Relaxed surfaces of IrRu3Sb9Te3 (R3)

Miller indices refer to the conventional cell with roughly a = 13.2 Å, c = 8.1 Å. A slab's termination, or an adsorbate's site, needn't be the most stable one. Unless it was free, the lattice is the bulk crystal's, which may come from another functional.

A (02-21) slab (3 Ir, 9 Ru, 27 Sb and 9 Te atoms), relaxed in r2SCAN with the first 16 atoms held:
48
Lattice="9.3318 0 0 -0.0034 9.3318 0 0 0 27.018" pbc="T T F"
Sb 7.839 0 11.941
Sb 4.636 1.592 11.881
Te 4.65 7.841 11.876
Te 1.4 0.013 11.966
Ru 2.314 2.339 12.786
Ir 6.988 2.342 12.799
Ru 2.325 7.021 12.791
Ru 6.974 7.017 12.803
Sb 6.07 4.695 13.55
Sb 0 3.2 13.648
Sb 3.194 4.681 13.617
Sb 9.315 6.19 13.671
Sb 3.141 1.47 15.126
Sb 6.132 1.492 15.142
Sb 3.072 7.925 15.112
Te 6.155 7.931 15.129
Te 0.006 3.159 7.135
Sb 0.013 6.228 7.367
Te 6.047 4.712 7.452
Sb 3.267 4.697 7.7
Ru 7.05 2.424 8.211
Ru 7.051 6.975 8.207
Ru 2.259 2.434 8.255
Ir 2.279 6.956 8.313
Sb 1.415 0.029 8.898
Sb 7.874 0.033 8.942
Sb 4.66 1.532 8.943
Sb 4.667 7.925 8.872
Sb 7.735 3.247 10.444
Te 1.445 3.226 10.486
Sb 1.411 6.127 10.546
Sb 7.789 6.139 10.477
Te 9.322 3.207 16.558
Sb 3.183 4.684 16.625
Sb -0.001 6.24 16.576
Te 6.049 4.694 16.66
Ir 2.348 7.008 17.442
Ru 2.331 2.392 17.498
Ru 6.994 2.373 17.491
Ru 6.951 7.027 17.5
Sb 7.983 0.023 17.924
Sb 1.338 0.035 17.984
Sb 4.653 1.45 18.134
Sb 4.652 7.927 18.436
Sb 8.111 5.944 19.515
Sb 7.895 3.128 19.883
Te 1.512 3.282 19.859
Sb 1.618 6.234 19.886

A (11-20) slab (2 Ir, 6 Ru, 18 Sb and 6 Te atoms), relaxed in r2SCAN with the first 11 atoms held:
32
Lattice="8.0806 0 0 2.6962 7.6217 0 0 0 26.5586" pbc="T T F"
Te 4.371 3.077 11.624
Sb 0.974 0.671 11.726
Ru 6.715 1.886 11.691
Ru 4.042 5.69 11.697
Sb 9.791 5.097 12.724
Te 8.129 7.465 12.751
Sb 2.604 1.807 13.807
Sb 7.102 3.074 13.973
Te 5.33 5.597 13.988
Ir 1.343 3.797 14.987
Ru 6.731 7.597 14.975
Te 8.103 1.771 7.327
Sb 4.433 6.993 7.272
Sb 8.06 5.696 7.427
Ru 9.324 3.816 8.456
Ir 6.697 7.493 8.522
Sb 6.426 0.602 9.409
Sb 2.777 5.808 9.367
Sb 2.689 1.898 9.544
Sb 8.042 3.876 10.638
Sb 6.332 6.172 10.63
Sb 5.38 1.953 15.998
Sb 3.675 4.382 16.014
Sb 8.112 5.734 16.23
Sb 2.711 0.116 17.249
Sb 1.001 2.431 17.234
Te 9.948 7.031 18.014
Ru 4.069 5.673 18.134
Ru 6.705 1.924 18.156
Sb 6.302 4.431 18.194
Sb 4.44 1.349 19.318
Te 2.768 3.685 19.287

A (13-41) slab (4 Ir, 12 Ru, 36 Sb and 12 Te atoms), relaxed in r2SCAN with the first 26 atoms held:
64
Lattice="9.3318 0 0 4.6591 14.7565 0 0 0 26.2474" pbc="T T F"
Sb 7.8 9.336 11.072
Sb 10.791 9.328 11.098
Ru 6.973 11.831 11.155
Ir 11.648 11.82 11.163
Te 6.148 14.329 11.3
Sb 12.397 14.342 11.29
Sb 3.169 3.039 11.62
Te 6.063 3.019 11.64
Sb 9.311 6.308 12.138
Sb 4.659 11.286 12.245
Ru 6.971 7.393 12.647
Ru 11.653 7.405 12.647
Sb 9.299 3.6 13.111
Te 4.647 8.533 13.136
Sb 7.853 11.785 13.64
Sb 10.729 11.853 13.632
Sb 1.463 0.475 14.049
Sb 7.804 0.483 14.023
Ir 2.319 2.967 14.114
Ru 6.977 2.978 14.106
Sb 3.069 5.489 14.24
Te 6.151 5.475 14.25
Sb 7.832 8.942 14.57
Te 10.725 8.923 14.591
Sb 4.642 12.211 15.089
Sb 4.662 2.433 15.196
Sb 4.627 6.489 7.375
Sb 6.215 14.63 7.684
Sb 6.095 3.451 8.076
Sb 12.734 14.564 8.075
Sb 3.184 3.487 8.245
Ru 2.39 5.955 8.298
Sb 7.814 8.428 8.285
Te 10.719 8.394 8.301
Ir 6.873 5.961 8.376
Sb 12.473 11.762 8.649
Te 6.093 11.824 8.662
Sb 9.3 5.431 9.252
Sb 4.65 0.419 9.539
Ru 6.98 1.542 9.646
Ru 2.297 1.494 9.659
Te 9.312 2.671 10.159
Sb 9.3 12.597 10.343
Sb 3.192 5.896 10.717
Sb 6.047 5.939 10.744
Ru 6.971 13.309 15.643
Ru 11.638 13.303 15.575
Sb 4.617 9.508 16.11
Te 9.323 14.493 16.144
Sb 7.829 2.89 16.546
Sb 1.379 2.978 16.547
Sb 3.093 6.375 17.013
Ir 7.028 8.833 16.959
Ru 11.54 8.871 16.973
Sb 7.783 11.301 17.041
Sb 6.098 6.378 17.117
Te 10.797 11.374 17.301
Sb 7.822 0.084 17.585
Te 1.367 0.154 17.56
Sb 4.614 3.477 17.944
Sb 9.279 8.103 17.897
Ru 2.27 4.369 18.402
Ru 6.967 4.352 18.403
Te 9.277 5.43 18.992

A (4-3-11) slab (4 Ir, 12 Ru, 36 Sb and 12 Te atoms), relaxed in r2SCAN with the first 22 atoms held:
64
Lattice="9.3318 0 0 4.6591 14.7565 0 0 0 26.4236" pbc="T T F"
Ir 2.323 5.912 11.269
Ru 6.98 5.913 11.256
Te 9.316 11.421 12.132
Te 1.492 1.624 12.295
Sb 7.741 1.624 12.278
Sb 4.666 6.457 12.346
Sb 10.736 7.906 12.724
Ru 6.99 10.353 12.74
Te 6.063 12.819 12.693
Sb 12.501 12.814 12.665
Sb 7.86 7.872 12.784
Ru 11.64 10.346 12.75
Sb 9.299 14.344 13.111
Sb 7.807 4.349 13.201
Sb 1.466 4.365 13.223
Sb 4.649 9.287 13.312
Ru 2.318 0.009 14.206
Ir 6.992 0.009 14.219
Te 4.653 5.517 15.082
Sb 7.738 10.477 15.229
Te 10.821 10.477 15.246
Sb 9.335 0.554 15.296
Sb 4.645 11.715 7.37
Ru 11.724 11.834 8.455
Ir 6.851 11.861 8.556
Te 9.327 2.62 9.159
Sb 3.141 7.418 9.199
Te 6.065 7.463 9.272
Sb 9.297 12.376 9.343
Sb 6.042 13.87 9.821
Ru 2.27 1.541 9.921
Ru 7.042 1.515 9.898
Te 6.016 3.883 9.872
Sb 12.499 13.787 9.876
Sb 3.276 3.84 10.033
Sb 12.452 10.185 10.245
Sb 4.654 0.417 10.291
Sb 9.293 5.373 10.29
Sb 6.086 10.187 10.289
Sb 7.847 6.914 15.638
Sb 3.211 1.967 15.711
Sb 6.084 1.997 15.688
Ru 2.332 4.436 15.719
Ru 7.001 4.435 15.733
Te 10.73 6.907 15.667
Sb 9.327 3.403 16.107
Sb 4.643 8.396 16.111
Sb 7.804 13.222 16.131
Sb 10.767 13.227 16.133
Ir 7.008 8.865 17.18
Ru 11.626 8.858 17.189
Te 4.663 14.446 18.11
Sb 3.232 4.562 18.199
Te 6.152 4.623 18.237
Sb 9.332 9.489 18.197
Sb 12.617 10.942 18.316
Sb 6.048 10.96 18.438
Sb 3.239 1.002 18.474
Te 6.101 0.979 18.498
Ru 11.611 13.25 18.489
Ru 7.036 13.297 18.543
Sb 9.318 12.25 19.127
Sb 3.212 7.339 19.193
Sb 6.129 7.36 19.195
